Relaxed structures from a DFT study of PH3 adsorbed on Si-terminated MnP-type RhSi(011) (axes b < a < c)

They can include metastable forms and reference structures, such as a clean host or a free molecule. Learned potentials proposed many of the starting structures, and made any amorphous part.

A slab (H3PRh48Si48), relaxed in rev-vdW-DF2 with the first 48 atoms held:
100
Lattice="13.2151 0 0 -5.5688 11.9845 0 0 0 22.5" pbc="T T F"
Si 12.645 1.027 6
Si 5.431 1.414 6
Si 7.949 4.023 6
Si 0.735 4.41 6
Si 3.253 7.019 6
Si 9.255 7.406 6
Si -1.443 10.016 6
Si 4.559 10.403 6
Rh 10.353 0.718 6.726
Rh 1.421 2.201 6.726
Rh 5.657 3.714 6.726
Rh 9.94 5.197 6.726
Rh 0.961 6.71 6.726
Rh 5.244 8.194 6.726
Rh -3.735 9.707 6.726
Rh 0.548 11.19 6.726
Rh 3.475 0.243 6.992
Rh 7.711 1.756 6.992
Rh -1.221 3.239 6.992
Rh 3.015 4.752 6.992
Rh 7.298 6.235 6.992
Rh -1.681 7.748 6.992
Rh 2.602 9.231 6.992
Rh 6.838 10.744 6.992
Si 3.701 2.543 7.718
Si 9.702 2.93 7.718
Si -0.995 5.539 7.718
Si 5.006 5.926 7.718
Si 7.524 8.535 7.718
Si 0.31 8.922 7.718
Si 2.828 11.531 7.718
Si -4.386 11.918 7.718
Si 0.161 2.173 8.795
Si 6.162 2.559 8.795
Si 8.68 5.169 8.795
Si 1.466 5.556 8.795
Si 3.984 8.165 8.795
Si -3.23 8.552 8.795
Si -0.712 11.161 8.795
Si 5.289 11.548 8.795
Rh 6.848 0.35 9.521
Rh 11.084 1.863 9.521
Rh 2.152 3.346 9.521
Rh 6.388 4.859 9.521
Rh -2.544 6.343 9.521
Rh 1.692 7.856 9.521
Rh 5.975 9.339 9.521
Rh -3.004 10.852 9.521
Rh 4.219 1.397 9.728
Rh 8.443 2.919 9.729
Rh -0.475 4.392 9.731
Rh 3.746 5.914 9.735
Rh 8.046 7.389 9.734
Rh -0.95 8.908 9.73
Rh 3.352 10.385 9.735
Rh 7.576 11.915 9.753
Si 9.124 0.708 10.473
Si 1.915 1.094 10.51
Si 4.43 3.703 10.48
Si 10.447 4.084 10.482
Si -0.265 6.701 10.481
Si 5.754 7.077 10.486
Si 8.25 9.695 10.496
Si 1.055 10.071 10.48
Si 11.719 0.786 11.645
Si 0.927 3.449 11.649
Si 5.608 0.46 11.654
Si 7.016 3.799 11.66
Si 9.446 6.465 11.663
Si 2.323 6.788 11.664
Si 4.758 9.451 11.662
Si -2.38 9.779 11.654
Rh 3.3 0.175 12.252
Rh 7.71 1.58 12.251
Rh -1.376 3.158 12.265
Rh 3.016 4.569 12.274
Rh 7.147 6.168 12.273
Rh -1.672 7.575 12.269
Rh 2.45 9.163 12.264
Rh 6.842 10.565 12.294
Rh 5.027 2.64 12.498
Rh 9.24 4.168 12.506
Rh 0.327 5.631 12.494
Rh 4.547 7.162 12.507
Rh 8.844 8.634 12.518
Rh -0.157 10.156 12.501
Rh 4.153 11.629 12.495
Rh 0.681 1.174 12.711
Si 9.922 1.953 13.018
Si 2.745 2.344 13.042
Si 5.248 4.949 13.037
Si -1.975 5.344 13.038
Si 0.556 7.943 13.039
Si 1.841 11.336 13.035
Si 6.54 8.339 13.071
Si -4.125 10.925 13.064
P -0.141 1.425 14.864
H 11.747 1.007 15.175
H -0.185 2.717 15.456
H 0.528 0.758 15.936

A slab (H3PRh48Si48), relaxed in rev-vdW-DF2 with the first 48 atoms held:
100
Lattice="13.2151 0 0 -5.5688 11.9845 0 0 0 22.5" pbc="T T F"
Si 12.645 1.027 6
Si 5.431 1.414 6
Si 7.949 4.023 6
Si 0.735 4.41 6
Si 3.253 7.019 6
Si 9.255 7.406 6
Si -1.443 10.016 6
Si 4.559 10.403 6
Rh 10.353 0.718 6.726
Rh 1.421 2.201 6.726
Rh 5.657 3.714 6.726
Rh 9.94 5.197 6.726
Rh 0.961 6.71 6.726
Rh 5.244 8.194 6.726
Rh -3.735 9.707 6.726
Rh 0.548 11.19 6.726
Rh 3.475 0.243 6.992
Rh 7.711 1.756 6.992
Rh -1.221 3.239 6.992
Rh 3.015 4.752 6.992
Rh 7.298 6.235 6.992
Rh -1.681 7.748 6.992
Rh 2.602 9.231 6.992
Rh 6.838 10.744 6.992
Si 3.701 2.543 7.718
Si 9.702 2.93 7.718
Si -0.995 5.539 7.718
Si 5.006 5.926 7.718
Si 7.524 8.535 7.718
Si 0.31 8.922 7.718
Si 2.828 11.531 7.718
Si -4.386 11.918 7.718
Si 0.161 2.173 8.795
Si 6.162 2.559 8.795
Si 8.68 5.169 8.795
Si 1.466 5.556 8.795
Si 3.984 8.165 8.795
Si -3.23 8.552 8.795
Si -0.712 11.161 8.795
Si 5.289 11.548 8.795
Rh 6.848 0.35 9.521
Rh 11.084 1.863 9.521
Rh 2.152 3.346 9.521
Rh 6.388 4.859 9.521
Rh -2.544 6.343 9.521
Rh 1.692 7.856 9.521
Rh 5.975 9.339 9.521
Rh -3.004 10.852 9.521
Rh 4.223 1.398 9.742
Rh 8.447 2.926 9.742
Rh -0.476 4.395 9.73
Rh 3.747 5.915 9.736
Rh 8.052 7.399 9.745
Rh 3.351 10.382 9.731
Rh 7.572 11.911 9.735
Rh -0.956 8.89 9.797
Si 9.127 0.708 10.484
Si 1.935 1.088 10.491
Si 4.428 3.709 10.488
Si 10.458 4.074 10.476
Si -0.259 6.685 10.496
Si 5.757 7.073 10.487
Si 8.255 9.708 10.469
Si 1.073 10.073 10.479
Si 9.449 6.452 11.63
Si -2.362 9.823 11.636
Si 5.625 0.48 11.666
Si 11.718 0.789 11.661
Si 0.932 3.488 11.66
Si 7.012 3.803 11.667
Si 2.327 6.801 11.654
Si 4.76 9.457 11.658
Rh 3.33 0.177 12.294
Rh 7.722 1.592 12.273
Rh -1.358 3.152 12.258
Rh 3.014 4.599 12.281
Rh 7.153 6.165 12.281
Rh 2.469 9.169 12.273
Rh 6.854 10.564 12.262
Rh 0.729 1.179 12.508
Rh 5.017 2.653 12.508
Rh 9.251 4.166 12.502
Rh 0.304 5.676 12.536
Rh 4.551 7.167 12.508
Rh -1.758 7.632 12.529
Rh 8.844 8.633 12.513
Rh -0.133 10.161 12.496
Rh 4.155 11.63 12.506
Si 9.953 1.946 13.039
Si 2.716 2.363 13.048
Si -1.962 5.28 13.042
Si -4.15 10.961 13.034
Si 1.851 11.348 13.04
Si 5.251 4.954 13.054
Si 0.616 7.958 13.066
Si 6.54 8.339 13.051
P -2.479 8.095 14.643
H -2.531 9.432 15.12
H 9.511 7.597 15.177
H -1.614 7.56 15.646

A slab (H3PRh48Si48), relaxed in rev-vdW-DF2 with the first 48 atoms held:
100
Lattice="13.2151 0 0 -5.5688 11.9845 0 0 0 22.5" pbc="T T F"
Si 12.645 1.027 6
Si 5.431 1.414 6
Si 7.949 4.023 6
Si 0.735 4.41 6
Si 3.253 7.019 6
Si 9.255 7.406 6
Si -1.443 10.016 6
Si 4.559 10.403 6
Rh 10.353 0.718 6.726
Rh 1.421 2.201 6.726
Rh 5.657 3.714 6.726
Rh 9.94 5.197 6.726
Rh 0.961 6.71 6.726
Rh 5.244 8.194 6.726
Rh -3.735 9.707 6.726
Rh 0.548 11.19 6.726
Rh 3.475 0.243 6.992
Rh 7.711 1.756 6.992
Rh -1.221 3.239 6.992
Rh 3.015 4.752 6.992
Rh 7.298 6.235 6.992
Rh -1.681 7.748 6.992
Rh 2.602 9.231 6.992
Rh 6.838 10.744 6.992
Si 3.701 2.543 7.718
Si 9.702 2.93 7.718
Si -0.995 5.539 7.718
Si 5.006 5.926 7.718
Si 7.524 8.535 7.718
Si 0.31 8.922 7.718
Si 2.828 11.531 7.718
Si -4.386 11.918 7.718
Si 0.161 2.173 8.795
Si 6.162 2.559 8.795
Si 8.68 5.169 8.795
Si 1.466 5.556 8.795
Si 3.984 8.165 8.795
Si -3.23 8.552 8.795
Si -0.712 11.161 8.795
Si 5.289 11.548 8.795
Rh 6.848 0.35 9.521
Rh 11.084 1.863 9.521
Rh 2.152 3.346 9.521
Rh 6.388 4.859 9.521
Rh -2.544 6.343 9.521
Rh 1.692 7.856 9.521
Rh 5.975 9.339 9.521
Rh -3.004 10.852 9.521
Rh 4.225 1.399 9.732
Rh 8.441 2.923 9.732
Rh -0.473 4.392 9.732
Rh 3.745 5.921 9.726
Rh 8.046 7.387 9.723
Rh -0.95 8.912 9.732
Rh 3.352 10.384 9.733
Rh 7.568 11.907 9.732
Si 9.122 0.711 10.481
Si 1.929 1.085 10.486
Si 4.424 3.716 10.469
Si 10.447 4.081 10.482
Si -0.269 6.701 10.483
Si 5.756 7.076 10.481
Si 8.251 9.695 10.483
Si 1.059 10.069 10.481
Si 5.617 0.451 11.658
Si 11.71 0.795 11.665
Si 0.923 3.46 11.668
Si 6.989 3.811 11.681
Si 9.444 6.464 11.658
Si 2.316 6.78 11.668
Si 4.751 9.445 11.671
Si -2.38 9.786 11.667
Rh 7.154 6.176 12.243
Rh 3.313 0.17 12.265
Rh 7.705 1.587 12.268
Rh -1.382 3.168 12.261
Rh 3.015 4.564 12.258
Rh -1.678 7.576 12.269
Rh 2.448 9.155 12.261
Rh 6.835 10.565 12.267
Rh 0.716 1.173 12.505
Rh 5.007 2.615 12.453
Rh 9.232 4.17 12.507
Rh 0.32 5.637 12.502
Rh 4.537 7.148 12.49
Rh 8.841 8.637 12.503
Rh -0.151 10.155 12.504
Rh 4.144 11.631 12.497
Si 9.935 1.956 13.033
Si -1.986 5.344 13.044
Si 0.551 7.942 13.043
Si -4.151 10.941 13.041
Si 1.844 11.335 13.041
Si 2.716 2.351 13.067
Si 5.242 4.942 13.119
Si 6.536 8.32 13.064
H 7.18 3.69 15.245
P 5.987 4.453 15.278
H 5.169 3.671 16.142
H 6.349 5.518 16.152
